Relaxed crystal structures

Sn3Ge (P-4m2), relaxed in r2SCAN+rVV10:
{"group": "P-4m2", "cell": {"a": 4.464, "c": 6.34}, "sites": [["Sn", "1a", 0, 0, 0], ["Sn", "2g", 0, 0.5, 0.2662], ["Ge", "1c", 0.5, 0.5, 0.5]]}

Pb3Si (P-4m2), relaxed in r2SCAN+rVV10:
{"group": "P-4m2", "cell": {"a": 4.567, "c": 6.718}, "sites": [["Pb", "1a", 0, 0, 0], ["Pb", "2g", 0, 0.5, 0.2779], ["Si", "1c", 0.5, 0.5, 0.5]]}

Sn3Si (P-4m2), relaxed in r2SCAN+rVV10:
{"group": "P-4m2", "cell": {"a": 4.417, "c": 6.295}, "sites": [["Sn", "1a", 0, 0, 0], ["Sn", "2g", 0, 0.5, 0.2707], ["Si", "1c", 0.5, 0.5, 0.5]]}

Pb3Ge (P-4m2), relaxed in r2SCAN+rVV10:
{"group": "P-4m2", "cell": {"a": 4.635, "c": 6.721}, "sites": [["Pb", "1a", 0, 0, 0], ["Pb", "2g", 0, 0.5, 0.273], ["Ge", "1c", 0.5, 0.5, 0.5]]}
